Relaxed point defects in CsGaS2 (C2/c)

Each is one defect in a periodic cell, named by the atoms that it adds and removes. Nearby atoms may have rearranged, and its site needn't be the most stable one. Unless it was free, the lattice is the bulk crystal's, which may come from another functional.

One S vacancy (Cs12Ga12S23, charge +2), relaxed in r2SCAN+rVV10:
47
Lattice="0 -12.1519 0 0.9951 -6.0759 -10.8312 10.9983 -6.0759 -0.0325" pbc="T T T"
S 9.362 -16.913 -10.383
S 5.816 -10.973 -10.267
Ga 7.663 -18.224 -9.568
Cs 11.359 -19.815 -9.489
Cs 7.5 -13.997 -9.396
Ga 11.085 -12.564 -9.426
Ga 4.074 -12.2 -9.444
Cs 4.244 -7.969 -9.439
S 5.897 -17.042 -8.708
S 9.869 -10.879 -8.744
S 2.371 -10.897 -8.623
S 8.207 -19.459 -7.727
S 1.11 -7.269 -7.642
S 4.573 -13.37 -7.544
Ga 6.514 -18.192 -6.826
Cs 10.209 -16.467 -6.823
Ga 10.39 -12.008 -6.756
Cs 6.566 -10.408 -6.778
Ga 2.89 -12.065 -6.739
Cs 2.993 -16.386 -6.584
S 8.695 -13.314 -6.032
S 4.868 -7.324 -5.897
S 1.187 -13.314 -5.831
S 7.097 -16.962 -4.991
S 10.898 -10.857 -4.904
S 3.459 -10.84 -4.872
Cs 8.946 -7.865 -4.317
Cs 5.512 -13.883 -4.126
Ga 9.158 -12.157 -4.105
Ga 5.443 -6.095 -4.058
Ga 1.804 -12.098 -4.035
Cs 1.796 -7.794 -3.988
S 7.438 -10.894 -3.315
S 10.99 -16.974 -3.157
S 3.771 -4.813 -3.148
S 9.635 -13.372 -2.238
S 6.033 -7.282 -2.194
S 2.302 -13.341 -2.094
Ga 0.362 -12.458 -1.656
Cs 4.42 -10.329 -1.477
Cs 7.781 -16.39 -1.416
Ga 7.922 -12.08 -1.421
Ga 4.298 -6.077 -1.322
Cs 0.66 -4.427 -1.338
S 6.187 -13.337 -0.624
S 9.791 -7.435 -0.556
S 2.605 -7.383 -0.458

One S vacancy (Cs12Ga12S23, charge -2), loosely relaxed in r2SCAN+rVV10:
47
Lattice="0 -12.1519 0 0.9951 -6.0759 -10.8312 10.9983 -6.0759 -0.0325" pbc="T T T"
S 5.768 -10.94 -10.352
S 9.439 -17.061 -10.336
Cs 8.032 -13.854 -9.558
Cs 3.809 -7.767 -9.594
Cs 11.437 -20.124 -9.521
Ga 7.718 -18.317 -9.489
Ga 4.088 -12.24 -9.502
Ga 11.848 -11.699 -9.375
S 6.005 -17.017 -8.692
S 2.371 -10.973 -8.695
S 9.546 -10.85 -8.554
S 8.247 -19.47 -7.601
S 4.63 -13.434 -7.647
S 0.878 -7.395 -7.409
Cs 10.195 -16.463 -6.883
Ga 6.53 -18.205 -6.804
Ga 2.897 -12.168 -6.802
Ga 10.205 -12.126 -6.831
Cs 6.532 -10.41 -6.798
Cs 2.901 -16.501 -6.626
S 1.19 -13.442 -6.035
S 4.847 -7.348 -5.958
S 8.442 -13.379 -5.929
S 3.43 -10.951 -4.973
S 7.04 -16.993 -4.94
S 10.73 -10.919 -4.884
Cs 5.373 -13.922 -4.072
Ga 1.652 -12.222 -4.096
Ga 9.055 -12.211 -4.094
Ga 5.382 -6.153 -4.09
Cs 1.693 -7.923 -4.026
Cs 9.146 -7.822 -3.958
S 10.883 -17.03 -3.596
S 7.347 -10.95 -3.2
S 3.681 -4.903 -3.219
S 2.367 -13.411 -2.354
S 9.613 -13.414 -2.212
S 5.964 -7.338 -2.221
Cs 8.026 -16.561 -1.371
Ga 7.901 -12.185 -1.366
Cs 4.319 -10.444 -1.419
Ga 4.24 -6.09 -1.363
Cs 0.546 -4.19 -1.354
Ga 0.87 -11.504 -1.223
S 6.214 -13.473 -0.507
S 2.552 -7.379 -0.527
S 10.173 -7.021 -0.426

One S vacancy (Cs12Ga12S23, charge -1, atomic moments summing to 0.6 μB), relaxed in r2SCAN+rVV10:
47
Lattice="0 -12.1519 0 0.9951 -6.0759 -10.8312 10.9983 -6.0759 -0.0325" pbc="T T T"
S 9.443 -17.039 -10.348
S 5.762 -10.948 -10.332
Cs 11.433 -20.068 -9.514
Ga 7.723 -18.291 -9.511
Cs 7.916 -13.871 -9.537
Ga 4.069 -12.23 -9.472
Ga 11.742 -11.981 -9.544
Cs 3.962 -7.843 -9.511
S 6.008 -17.005 -8.692
S 9.755 -10.873 -8.664
S 2.361 -10.963 -8.642
S 8.262 -19.453 -7.623
S 4.617 -13.422 -7.612
S 0.943 -7.384 -7.527
Ga 10.268 -12.131 -6.859
Ga 6.55 -18.183 -6.805
Cs 10.226 -16.464 -6.812
Ga 2.909 -12.142 -6.752
Cs 6.604 -10.401 -6.811
Cs 2.856 -16.514 -6.738
S 8.501 -13.363 -5.993
S 4.858 -7.32 -5.963
S 1.226 -13.418 -5.908
S 7.065 -16.975 -4.937
S 3.458 -10.924 -4.918
S 10.747 -10.914 -4.941
Cs 5.367 -13.906 -4.056
Ga 9.063 -12.199 -4.122
Cs 1.715 -7.867 -4.071
Ga 5.386 -6.121 -4.093
Ga 1.706 -12.162 -4.021
Cs 9.119 -7.8 -4.012
S 10.971 -16.962 -3.393
S 7.357 -10.934 -3.241
S 3.677 -4.868 -3.223
S 9.604 -13.408 -2.248
S 2.314 -13.294 -2.167
S 5.931 -7.33 -2.232
Cs 7.961 -16.532 -1.386
Ga 7.907 -12.152 -1.393
Cs 4.264 -10.414 -1.393
Ga 4.228 -6.072 -1.363
Cs 0.558 -4.239 -1.367
Ga 0.665 -11.78 -1.161
S 6.211 -13.436 -0.534
S 2.53 -7.354 -0.512
S 9.95 -7.245 -0.527

One Ga vacancy (Cs12Ga11S24, charge -3), loosely relaxed in r2SCAN+rVV10:
47
Lattice="0 -12.1519 0 0.9951 -6.0759 -10.8312 10.9983 -6.0759 -0.0325" pbc="T T T"
S 2.245 -16.812 -10.503
S 9.495 -17.06 -10.352
S 5.746 -10.851 -10.326
Cs 8.211 -13.792 -9.565
Cs 11.412 -20.107 -9.508
Ga 7.746 -18.258 -9.503
Ga 4.081 -12.186 -9.488
Cs 3.618 -7.713 -9.426
S 6.087 -16.917 -8.662
S 2.339 -10.979 -8.633
S 9.58 -10.738 -8.484
S 8.291 -19.393 -7.607
S 4.616 -13.419 -7.646
S 0.942 -7.486 -7.298
Cs 2.677 -16.583 -7.027
Ga 10.305 -12.132 -6.945
Ga 6.594 -18.112 -6.789
Ga 2.924 -12.15 -6.758
Cs 6.617 -10.381 -6.834
Cs 10.247 -16.449 -6.712
S 8.458 -13.369 -5.984
S 4.891 -7.249 -5.961
S 1.253 -13.433 -5.902
S 7.128 -16.95 -4.893
S 3.476 -10.937 -4.913
S 10.777 -10.942 -4.889
Ga 9.07 -12.208 -4.158
Cs 9.087 -7.845 -4.167
Cs 5.418 -13.901 -4.078
Ga 5.412 -6.063 -4.082
Ga 1.76 -12.207 -4.001
Cs 1.744 -7.849 -3.994
S 11.057 -17.012 -3.298
S 3.704 -4.793 -3.265
S 7.359 -10.935 -3.241
S 9.574 -13.439 -2.26
S 2.372 -13.368 -2.175
S 5.933 -7.255 -2.207
Ga 7.91 -12.15 -1.398
Ga 4.237 -5.961 -1.372
Cs 0.58 -4.292 -1.448
Cs 4.215 -10.379 -1.326
Ga 0.524 -12.13 -1.211
Cs 8.146 -16.581 -1.128
S 9.886 -7.481 -0.861
S 2.536 -7.237 -0.557
S 6.209 -13.41 -0.515

One Ga vacancy (Cs12Ga11S24, charge -2, atomic moments summing to 0.6 μB), loosely relaxed in r2SCAN+rVV10:
47
Lattice="0 -12.1519 0 0.9951 -6.0759 -10.8312 10.9983 -6.0759 -0.0325" pbc="T T T"
S 9.429 -17.016 -10.424
S 1.665 -16.914 -10.297
S 5.81 -10.902 -10.296
Ga 7.71 -18.251 -9.57
Cs 8.175 -13.794 -9.587
Cs 11.416 -19.867 -9.506
Ga 4.122 -12.185 -9.418
Cs 3.656 -7.708 -9.406
S 6.036 -16.952 -8.689
S 10.155 -10.835 -8.691
S 2.418 -10.932 -8.56
S 8.284 -19.407 -7.689
S 4.654 -13.398 -7.565
S 1.105 -7.599 -7.192
Cs 2.739 -16.546 -6.917
Ga 10.498 -12.222 -6.937
Cs 6.684 -10.357 -6.885
Ga 6.577 -18.148 -6.818
Cs 10.237 -16.448 -6.685
Ga 2.958 -12.123 -6.683
S 8.521 -13.266 -6.135
S 4.907 -7.292 -5.958
S 1.281 -13.402 -5.817
S 10.794 -10.91 -4.964
S 7.112 -16.969 -4.93
S 3.501 -10.927 -4.821
Cs 9.056 -7.844 -4.257
Ga 9.069 -12.162 -4.229
Cs 5.423 -13.915 -4.077
Ga 5.412 -6.094 -4.082
Ga 1.761 -12.158 -3.929
Cs 1.781 -7.845 -3.908
S 7.338 -10.92 -3.33
S 11.04 -16.976 -3.224
S 3.724 -4.812 -3.217
S 9.541 -13.416 -2.347
S 5.911 -7.314 -2.219
S 2.302 -13.272 -2.028
Ga 7.878 -12.125 -1.472
Cs 0.586 -4.297 -1.476
Cs 4.128 -10.361 -1.266
Ga 4.259 -6.009 -1.339
Cs 8.079 -16.55 -1.24
Ga 0.327 -12.219 -1.224
S 9.718 -7.593 -0.979
S 6.171 -13.384 -0.59
S 2.54 -7.254 -0.471

One interstitial S atom (Cs12Ga12S25, charge -2), loosely relaxed in r2SCAN+rVV10:
49
Lattice="0 -12.1519 0 0.9951 -6.0759 -10.8312 10.9983 -6.0759 -0.0325" pbc="T T T"
S 5.737 -10.92 -10.397
S 2.293 -17.082 -10.341
S 9.26 -16.776 -10.209
Cs 7.751 -13.766 -9.627
Ga 7.683 -18.225 -9.476
Ga 4.089 -12.241 -9.493
Ga 11.485 -12.148 -9.532
Cs 4.097 -7.836 -9.509
Cs 11.446 -19.819 -9.364
S 9.937 -10.661 -8.817
S 5.897 -17.051 -8.633
S 2.459 -10.896 -8.579
S 4.549 -13.502 -7.662
S 8.186 -19.504 -7.635
S 0.782 -7.298 -7.621
Cs 6.243 -10.206 -6.974
Ga 10.089 -11.938 -6.899
Ga 6.435 -18.294 -6.802
Cs 10.101 -16.415 -6.806
Ga 2.932 -12.183 -6.751
Cs 2.752 -16.554 -6.729
S 8.088 -12.758 -6.525
S 4.65 -7.354 -5.988
S 1.214 -13.443 -5.916
S 7.062 -17.217 -4.921
S 10.764 -11.098 -4.894
S 3.507 -11.009 -4.888
Cs 5.651 -14.046 -4.258
S 9.094 -14.726 -4.161
Ga 9.07 -12.537 -4.122
Cs 9.075 -8.009 -4.082
Ga 5.318 -6.242 -4.109
Ga 1.843 -12.316 -4.035
Cs 1.523 -7.96 -3.906
S 7.412 -11.111 -3.267
S 11.118 -17.201 -3.232
S 3.667 -4.925 -3.248
S 2.492 -13.475 -2.182
S 5.936 -7.395 -2.24
S 10.038 -12.897 -1.657
Cs 8.153 -16.33 -1.408
Cs 4.395 -10.49 -1.42
Ga 4.241 -6.113 -1.395
Ga 0.736 -12.241 -1.339
Ga 8.072 -11.998 -1.283
Cs 0.839 -4.194 -1.215
S 6.343 -13.378 -0.512
S 2.6 -7.411 -0.492
S 9.973 -7.353 -0.537

One interstitial S atom (Cs12Ga12S25, charge -1, atomic moments summing to 0.6 μB), loosely relaxed in r2SCAN+rVV10:
49
Lattice="0 -12.1519 0 0.9951 -6.0759 -10.8312 10.9983 -6.0759 -0.0325" pbc="T T T"
S 5.797 -10.943 -10.366
S 2.266 -17.089 -10.312
S 9.441 -16.935 -10.256
Cs 7.732 -13.93 -9.728
Ga 11.469 -12.188 -9.557
Ga 7.764 -18.259 -9.499
Ga 4.106 -12.215 -9.477
Cs 4.136 -7.852 -9.538
Cs 11.558 -19.974 -9.215
S 9.839 -10.761 -8.862
S 6.01 -17.008 -8.684
S 2.468 -10.866 -8.597
S 8.236 -19.474 -7.609
S 4.561 -13.457 -7.626
S 0.832 -7.323 -7.637
Ga 10.117 -12.017 -6.991
Cs 6.357 -10.223 -6.925
Ga 6.499 -18.217 -6.822
Cs 2.814 -16.515 -6.765
Cs 10.09 -16.349 -6.704
Ga 2.937 -12.12 -6.747
S 8.122 -12.988 -6.565
S 4.724 -7.288 -6.014
S 1.228 -13.383 -5.887
S 10.652 -11.038 -5.005
S 7.045 -17.07 -4.943
S 3.513 -10.951 -4.874
Ga 8.844 -12.362 -4.439
Cs 5.475 -13.983 -4.103
Cs 9.085 -7.899 -4.09
Ga 5.329 -6.16 -4.126
Ga 1.831 -12.242 -4.02
Cs 1.624 -7.866 -3.984
S 9.122 -14.443 -3.81
S 11.132 -17.09 -3.204
S 7.476 -11.059 -3.177
S 3.659 -4.883 -3.234
S 5.918 -7.37 -2.289
S 2.404 -13.477 -2.186
S 10.01 -13.369 -1.526
Cs 7.966 -16.474 -1.387
Cs 4.332 -10.466 -1.397
Ga 4.247 -6.086 -1.385
Ga 0.693 -12.205 -1.336
Ga 8.132 -12.206 -1.292
Cs 0.632 -4.325 -1.322
S 9.951 -7.366 -0.564
S 6.291 -13.398 -0.527
S 2.61 -7.381 -0.485

One interstitial Cs atom (Cs13Ga12S24, charge +1), loosely relaxed in r2SCAN+rVV10:
49
Lattice="0 -12.1519 0 0.9951 -6.0759 -10.8312 10.9983 -6.0759 -0.0325" pbc="T T T"
S 9.366 -16.998 -10.453
S 5.93 -11 -10.26
S 2.306 -17.261 -10.105
Cs 11.615 -20.127 -9.83
Ga 7.671 -18.287 -9.585
Cs 4.221 -7.935 -9.484
Cs 7.839 -13.916 -9.437
Ga 4.222 -12.282 -9.447
Ga 11.444 -12.286 -9.388
S 6.048 -16.944 -8.699
S 9.857 -10.768 -8.742
S 2.574 -10.951 -8.61
S 8.166 -19.544 -7.743
S 4.649 -13.505 -7.582
Cs 10.537 -17.096 -7.527
S 11.657 -13.468 -7.434
Ga 6.572 -18.156 -6.856
Ga 10.139 -11.86 -6.79
Cs 6.22 -10.155 -6.838
Cs 2.867 -16.478 -6.74
Ga 2.987 -12.2 -6.721
S 8.14 -12.716 -6.08
S 4.814 -7.158 -5.958
S 1.264 -13.44 -5.862
S 7.167 -16.995 -4.969
Cs 9.826 -15.133 -4.907
S 3.434 -10.952 -4.857
S 10.788 -10.767 -4.892
Cs 5.436 -13.859 -4.075
Ga 8.908 -11.785 -4.132
Ga 5.45 -6.051 -4.066
Ga 1.81 -12.284 -3.961
Cs 2.095 -7.711 -3.978
Cs 9.123 -7.734 -4.015
S 7.225 -10.626 -3.194
S 3.825 -4.73 -3.159
S 11.24 -17.078 -2.916
S 9.461 -13.213 -2.38
S 2.377 -13.573 -2.158
S 5.98 -7.308 -2.245
Ga 7.741 -12.021 -1.475
Cs 7.899 -16.52 -1.268
Cs 4.162 -10.389 -1.335
Ga 4.344 -6.002 -1.339
Cs 0.612 -4.393 -1.341
Ga 0.744 -12.352 -1.146
S 6.124 -13.38 -0.634
S 2.632 -7.298 -0.529
S 9.958 -7.46 -0.397

One interstitial Ga atom (Cs12Ga13S24, charge +3), relaxed in r2SCAN+rVV10:
49
Lattice="0 -12.1519 0 0.9951 -6.0759 -10.8312 10.9983 -6.0759 -0.0325" pbc="T T T"
S 9.492 -17.189 -10.674
S 1.982 -16.894 -10.339
S 5.769 -10.878 -10.271
Ga 7.78 -18.29 -9.592
Cs 11.481 -19.986 -9.511
Cs 7.732 -13.907 -9.523
Ga 4.101 -12.215 -9.504
Cs 4.109 -7.752 -9.487
Ga 11.426 -12.22 -9.438
S 2.435 -10.88 -8.725
S 6.239 -16.883 -8.637
S 9.724 -11.11 -8.348
S 8.428 -19.415 -7.7
S 4.632 -13.368 -7.614
S 1.231 -7.351 -7.614
Cs 10.445 -16.508 -7.403
Ga 2.917 -12.071 -6.852
Ga 6.849 -18.062 -6.824
Cs 3.021 -16.408 -6.816
Cs 6.51 -10.29 -6.848
Ga 10.582 -12.296 -6.651
S 1.146 -13.305 -6.036
S 8.875 -13.832 -5.818
S 5.198 -7.066 -5.837
S 3.383 -10.817 -4.994
S 7.365 -16.782 -4.79
S 10.912 -11.111 -4.748
Ga 1.647 -12.049 -4.253
Ga 9.117 -15.413 -4.096
Cs 5.154 -13.827 -4.121
Ga 9.111 -12.249 -4.093
Cs 9.114 -7.924 -4.094
Cs 2.102 -7.755 -4.069
Ga 5.586 -5.968 -3.91
S 10.899 -16.744 -3.394
S 7.316 -11.095 -3.446
S 3.862 -4.714 -3.174
S 9.328 -13.832 -2.37
S 2.023 -13.144 -2.324
S 6.059 -7.233 -2.126
Ga 7.63 -12.288 -1.544
Ga 0.376 -11.975 -1.338
Cs 4.174 -10.327 -1.344
Ga 4.293 -5.984 -1.32
Cs 0.707 -4.205 -1.314
Cs 7.753 -16.497 -0.785
S 5.968 -13.405 -0.557
S 2.57 -7.276 -0.571
S 9.781 -7.246 -0.511

One interstitial Ga atom (Cs12Ga13S24, charge +1), relaxed in r2SCAN+rVV10:
49
Lattice="0 -12.1519 0 0.9951 -6.0759 -10.8312 10.9983 -6.0759 -0.0325" pbc="T T T"
S 9.548 -17.177 -10.488
S 5.835 -10.943 -10.297
S 2.233 -17.102 -10.203
Cs 11.554 -20.064 -9.551
Ga 7.79 -18.32 -9.533
Cs 7.813 -13.908 -9.549
Ga 4.129 -12.223 -9.48
Ga 11.465 -12.229 -9.427
Cs 4.146 -7.837 -9.435
S 6.208 -16.915 -8.659
S 2.473 -10.897 -8.648
S 9.786 -10.873 -8.648
S 8.336 -19.475 -7.641
S 4.606 -13.431 -7.613
S 0.911 -7.331 -7.484
Cs 10.422 -16.612 -7.356
Ga 6.724 -18.095 -6.792
Ga 2.936 -12.118 -6.764
Ga 10.237 -12.058 -6.775
Cs 6.448 -10.273 -6.831
Cs 2.918 -16.451 -6.739
S 8.315 -13.139 -6.062
S 1.187 -13.337 -5.927
S 4.99 -7.15 -5.933
S 7.248 -16.882 -4.877
S 3.445 -10.909 -4.894
S 10.755 -10.886 -4.886
Ga 9.421 -15.157 -4.53
Ga 8.932 -11.998 -4.163
Cs 5.349 -13.859 -4.068
Cs 1.934 -7.794 -4.081
Ga 1.746 -12.18 -4.037
Cs 9.125 -7.773 -4.045
Ga 5.493 -6.016 -4.035
S 7.274 -10.814 -3.219
S 3.782 -4.769 -3.205
S 11.117 -16.98 -3.06
S 9.381 -13.546 -2.485
S 2.309 -13.45 -2.215
S 5.986 -7.284 -2.216
Ga 7.765 -12.19 -1.47
Ga 4.286 -6.012 -1.355
Cs 0.616 -4.352 -1.384
Cs 4.189 -10.373 -1.342
Cs 7.878 -16.552 -1.17
Ga 0.666 -12.208 -1.242
S 6.111 -13.423 -0.541
S 2.568 -7.287 -0.55
S 9.945 -7.385 -0.441

One interstitial Ga atom (Cs12Ga13S24, charge +2, atomic moments summing to 0.7 μB), relaxed in r2SCAN+rVV10:
49
Lattice="0 -12.1519 0 0.9951 -6.0759 -10.8312 10.9983 -6.0759 -0.0325" pbc="T T T"
S 9.546 -17.211 -10.576
S 2.132 -16.984 -10.284
S 5.801 -10.914 -10.288
Cs 7.775 -13.899 -9.557
Cs 11.517 -20.039 -9.495
Ga 7.803 -18.315 -9.546
Ga 4.112 -12.214 -9.484
Ga 11.456 -12.199 -9.447
Cs 4.118 -7.786 -9.445
S 6.241 -16.894 -8.651
S 2.447 -10.883 -8.686
S 9.759 -10.954 -8.523
S 8.402 -19.426 -7.638
S 4.629 -13.379 -7.598
S 1.091 -7.311 -7.555
Cs 10.432 -16.493 -7.357
Ga 6.793 -18.061 -6.798
Cs 2.981 -16.412 -6.777
Ga 2.93 -12.072 -6.799
Cs 6.546 -10.331 -6.83
Ga 10.391 -12.171 -6.735
S 8.568 -13.483 -5.99
S 1.173 -13.304 -5.977
S 5.098 -7.113 -5.899
S 3.413 -10.837 -4.937
S 7.28 -16.809 -4.832
S 10.81 -10.999 -4.828
Ga 9.222 -15.34 -4.325
Cs 5.234 -13.84 -4.087
Ga 1.695 -12.096 -4.137
Ga 9.008 -12.142 -4.146
Cs 1.961 -7.771 -4.068
Cs 9.121 -7.842 -4.066
Ga 5.51 -6.002 -3.98
S 7.293 -10.969 -3.316
S 10.993 -16.884 -3.213
S 3.8 -4.753 -3.186
S 9.349 -13.738 -2.476
S 2.191 -13.301 -2.271
S 6.01 -7.271 -2.187
Ga 7.713 -12.27 -1.5
Ga 0.546 -12.09 -1.296
Cs 4.196 -10.356 -1.345
Ga 4.279 -6.014 -1.335
Cs 0.674 -4.273 -1.334
Cs 7.799 -16.557 -0.997
S 6.057 -13.436 -0.526
S 2.565 -7.293 -0.543
S 9.879 -7.307 -0.48

S in place of one Cs atom (Cs11Ga12S25, charge +1), relaxed in r2SCAN+rVV10:
48
Lattice="0 -12.1519 0 0.9951 -6.0759 -10.8312 10.9983 -6.0759 -0.0325" pbc="T T T"
S 2.132 -17.012 -10.29
S 5.505 -10.896 -10.311
S 9.894 -17.324 -10.155
Ga 3.956 -12.406 -9.647
S 11.408 -18.591 -9.501
Cs 7.785 -13.819 -9.546
Ga 11.413 -12.203 -9.513
Cs 4.044 -7.749 -9.447
Ga 7.867 -18.478 -9.348
S 1.932 -11.249 -8.832
S 6.324 -16.961 -8.682
S 9.702 -10.929 -8.698
S 4.481 -13.433 -7.721
S 0.861 -7.392 -7.62
S 8.357 -19.53 -7.46
Cs 2.773 -16.48 -6.867
Ga 2.755 -12.34 -6.765
Ga 10.175 -12.129 -6.838
Cs 6.567 -10.387 -6.79
Ga 6.661 -18.155 -6.736
Cs 10.165 -16.454 -6.569
S 8.426 -13.337 -5.963
S 4.896 -7.234 -5.978
S 1.099 -13.492 -5.842
S 3.368 -10.925 -5.12
S 10.735 -10.914 -4.984
S 7.136 -16.941 -4.874
Cs 1.791 -7.824 -4.173
Cs 5.418 -13.895 -4.077
Ga 1.743 -12.201 -4.059
Ga 9.091 -12.201 -4.101
Ga 5.411 -6.05 -4.085
Cs 9.043 -7.82 -3.993
S 3.69 -4.787 -3.288
S 11.101 -16.986 -3.207
S 7.47 -10.919 -3.038
S 9.731 -13.494 -2.319
S 2.407 -13.339 -2.198
S 5.927 -7.238 -2.195
Cs 0.662 -4.3 -1.591
Ga 8.079 -12.338 -1.394
Cs 4.262 -10.387 -1.377
Ga 4.166 -6.007 -1.429
Cs 8.055 -16.476 -1.292
Ga 0.659 -12.129 -1.321
S 2.466 -7.376 -0.705
S 9.967 -7.385 -0.546
S 6.346 -13.425 -0.444

S in place of one Cs atom (Cs11Ga12S25, charge -1), loosely relaxed in r2SCAN+rVV10:
48
Lattice="0 -12.1519 0 0.9951 -6.0759 -10.8312 10.9983 -6.0759 -0.0325" pbc="T T T"
S 9.303 -16.873 -10.364
S 1.301 -15.314 -10.415
S 2.09 -17.189 -10.286
S 5.887 -10.784 -10.228
Ga 7.653 -18.205 -9.537
Cs 7.608 -13.886 -9.466
Ga 11.328 -12.446 -9.438
Ga 4.144 -12.098 -9.445
Cs 4.127 -7.804 -9.438
S 5.923 -16.943 -8.675
S 9.737 -11.079 -8.623
S 2.459 -10.799 -8.614
S 8.132 -19.449 -7.695
S 4.65 -13.278 -7.544
S 0.966 -7.464 -7.515
Cs 2.68 -16.298 -6.962
Cs 10.191 -16.576 -6.869
Ga 6.485 -18.137 -6.808
Ga 2.893 -12.036 -6.762
Ga 10.257 -12.224 -6.745
Cs 6.609 -10.338 -6.731
S 8.53 -13.442 -5.902
S 1.177 -13.293 -5.934
S 4.795 -7.22 -5.888
S 7.135 -16.933 -4.978
S 10.778 -10.93 -4.935
S 3.418 -10.869 -4.843
Cs 9.066 -7.798 -4.184
Cs 5.415 -13.883 -4.083
Ga 9.037 -12.147 -4.086
Ga 5.436 -5.996 -4.062
Ga 1.728 -12.178 -4.045
Cs 1.722 -7.793 -3.901
S 7.334 -10.829 -3.297
S 11.014 -17.019 -3.17
S 3.76 -4.718 -3.197
S 2.25 -13.481 -2.227
S 9.547 -13.295 -2.214
S 6.098 -7.128 -2.193
Ga 0.507 -12.295 -1.396
Ga 7.847 -12.017 -1.395
Cs 4.168 -10.276 -1.397
Ga 4.402 -5.854 -1.317
Cs 0.579 -4.462 -1.278
Cs 8.054 -16.285 -1.147
S 6.083 -13.253 -0.616
S 9.833 -7.47 -0.536
S 2.765 -7.182 -0.515

S in place of one Cs atom (Cs11Ga12S25, charge -3), loosely relaxed in r2SCAN+rVV10:
48
Lattice="0 -12.1519 0 0.9951 -6.0759 -10.8312 10.9983 -6.0759 -0.0325" pbc="T T T"
S 8.832 -16.503 -10.786
S 2.252 -17.153 -10.352
S 5.859 -10.91 -10.259
S 10.204 -19.317 -10.034
Ga 8.055 -18.507 -9.54
Ga 11.497 -12.265 -9.516
Cs 4.305 -7.79 -9.51
Cs 7.675 -13.77 -9.439
Ga 4.133 -12.166 -9.411
S 6.182 -17.059 -8.655
S 9.879 -10.93 -8.648
S 2.614 -10.733 -8.492
S 0.999 -7.446 -7.634
S 4.641 -13.387 -7.542
S 8.03 -19.644 -7.438
Cs 10.233 -16.735 -7.355
Cs 2.763 -16.36 -6.986
Ga 6.472 -18.195 -6.759
Ga 10.299 -12.212 -6.844
Ga 2.945 -12.098 -6.705
Cs 6.468 -10.406 -6.684
S 8.533 -13.447 -6.125
S 1.187 -13.334 -5.974
S 4.64 -7.166 -5.887
S 10.814 -10.975 -5.006
S 7.075 -16.982 -4.893
S 3.487 -10.987 -4.777
Ga 9.009 -12.197 -4.242
Cs 5.5 -13.941 -4.004
Ga 1.741 -12.275 -4.04
Cs 1.737 -7.863 -4.003
Cs 9.051 -7.886 -4.034
Ga 5.339 -6.018 -4.044
S 7.369 -10.995 -3.369
S 11.062 -17.063 -3.23
S 3.644 -4.776 -3.136
S 9.626 -13.487 -2.538
S 2.214 -13.598 -2.247
S 5.955 -7.232 -2.206
Ga 0.616 -12.233 -1.363
Cs 4.496 -10.395 -1.313
Ga 4.268 -5.984 -1.311
Ga 8.123 -12.36 -1.191
Cs 8.182 -16.23 -1.029
Cs 0.277 -4.596 -0.945
S 6.094 -13.418 -0.65
S 9.866 -7.349 -0.545
S 2.61 -7.291 -0.43

S in place of one Cs atom (Cs11Ga12S25, charge -2, atomic moments summing to 0.6 μB), loosely relaxed in r2SCAN+rVV10:
48
Lattice="0 -12.1519 0 0.9951 -6.0759 -10.8312 10.9983 -6.0759 -0.0325" pbc="T T T"
S 5.866 -11.035 -10.32
S 2.353 -17.103 -10.236
S 10.245 -18.129 -9.671
Cs 7.828 -13.838 -9.514
Ga 11.56 -12.207 -9.464
Cs 4.337 -7.825 -9.485
Ga 8.116 -18.637 -9.354
Ga 4.099 -12.256 -9.449
S 9.891 -10.884 -8.651
S 6.583 -17.027 -8.64
S 2.629 -10.78 -8.539
S 4.555 -13.501 -7.586
S 0.989 -7.403 -7.579
S 8.059 -19.869 -7.403
Cs 2.586 -16.34 -6.857
Ga 6.596 -18.275 -6.753
Ga 10.251 -12.198 -6.844
Cs 6.378 -10.544 -6.841
Cs 10.178 -16.573 -6.71
Ga 2.892 -12.137 -6.742
S 8.513 -13.507 -6.15
S 4.638 -7.088 -6.026
S 1.142 -13.326 -5.893
S 3.466 -10.957 -4.857
S 10.672 -11.01 -4.941
S 7.152 -17.116 -4.837
Ga 8.93 -12.329 -4.24
Cs 5.335 -14.116 -4.145
Ga 5.319 -6.093 -4.095
Ga 1.764 -12.216 -4.016
Cs 1.714 -7.842 -4.01
Cs 8.983 -8.075 -3.837
S 7.042 -11.252 -3.624
S 3.64 -4.851 -3.161
S 11.114 -16.993 -3.142
S 9.502 -13.42 -2.361
S 5.866 -7.388 -2.296
S 2.339 -13.472 -2.194
Ga 7.801 -12.104 -1.555
Ga 0.724 -12.142 -1.283
Cs 4.413 -10.453 -1.26
Ga 4.23 -6.11 -1.349
Cs 8.083 -16.398 -1.213
Cs 0.501 -4.513 -1.117
S 8.166 -10.162 -0.587
S 6.266 -13.431 -0.495
S 2.558 -7.378 -0.469
S 9.992 -7.288 -0.499
